Relaxed structures from a DFT study of the aqueous cleavage of the Ge-O bond of Ge(OH)3-OH by HF; 3 further explicit waters

They can include metastable forms and fragments. Learned potentials proposed many of the starting structures.

The reactants' complex (1 F, 1 Ge, 11 H and 7 O atoms, singlet), relaxed in B3LYP-D4 in a continuum of water:
20
pbc="F F F"
O -0.323 2.436 2.802
Ge -0.237 1.335 1.417
O -0.496 2.236 -0.08
O 1.36 0.603 1.583
O -1.552 0.111 1.466
F 0.143 -2.982 -0.479
O -1.561 -1.342 -0.856
O 0.078 0.471 -2.084
O 1.935 -0.917 -0.621
H -1.198 2.847 2.898
H -0.312 1.674 -0.876
H 1.6 0.039 0.803
H -1.494 -0.47 2.243
H 2.859 -1.136 -0.817
H -1.657 -0.856 0.001
H -1.108 -0.691 -1.447
H 0.244 0.682 -3.015
H 0.89 0.027 -1.74
H 1.457 -1.774 -0.56
H -0.626 -2.292 -0.639

The products' complex (1 F, 1 Ge, 11 H and 7 O atoms, singlet), relaxed in B3LYP-D4 in a continuum of water:
20
pbc="F F F"
O -1.366 1.497 1.163
Ge -0.951 -0.243 1.074
O -0.937 -1.055 -0.538
O 0.903 0.355 0.757
O 2.617 -1.582 0.241
F -2.691 -0.782 1.415
O -0.496 0.571 -2.718
O 1.201 2.044 -1.204
O -0.296 -1.136 2.482
H -2.317 1.603 1.324
H -1.769 -1.538 -0.67
H 3.034 -1.93 1.046
H 1.021 1.042 0.02
H -1.009 -1.627 2.922
H -0.712 -0.033 -1.966
H 2.156 -2.343 -0.146
H 0.567 1.629 -1.845
H 0.825 2.913 -0.994
H -1.333 1.006 -2.94
H 1.552 -0.391 0.576

An intermediate (1 F, 1 Ge, 11 H and 7 O atoms, singlet), relaxed in B3LYP-D4 in a continuum of water:
20
pbc="F F F"
O 1.212 1.011 -0.211
Ge 0.281 0.571 1.489
O 0.716 -1.137 1.143
O 1.454 1.677 2.264
O -1.238 1.246 0.799
F -0.534 0.135 3.086
O 0.33 -0.055 -2.325
O 0.728 -2.53 -1.238
O -2.243 0.572 -1.679
H 1.312 1.966 -0.363
H 0.386 -1.71 1.854
H 1.271 1.738 3.215
H -1.945 1.21 1.464
H -1.948 0.796 -0.764
H 0.467 -1.008 -2.098
H 0.848 0.591 -1.097
H 1.612 -2.9 -1.378
H 0.771 -2.084 -0.359
H -2.836 -0.187 -1.574
H -0.644 0.098 -2.229

An intermediate (1 F, 1 Ge, 11 H and 7 O atoms, singlet), relaxed in B3LYP-D4 in a continuum of water:
20
pbc="F F F"
O 0.675 -2.106 0.802
Ge 0.273 -0.452 1.357
O 1.446 0.554 2.264
O -1.246 0.324 0.766
O 1.193 0.175 -0.272
F -0.55 -1.062 2.902
O 0.316 -0.845 -2.504
O 1.129 2.788 -0.625
O -2.237 -0.509 -1.663
H 0.326 -2.758 1.43
H 1.258 0.5 3.214
H -1.944 0.234 1.436
H 1.173 1.172 -0.397
H 0.879 -0.245 -1.141
H 0.542 -1.784 -2.587
H -0.657 -0.822 -2.305
H 0.293 3.149 -0.288
H 1.816 3.237 -0.106
H -2.743 -1.323 -1.519
H -1.942 -0.226 -0.764
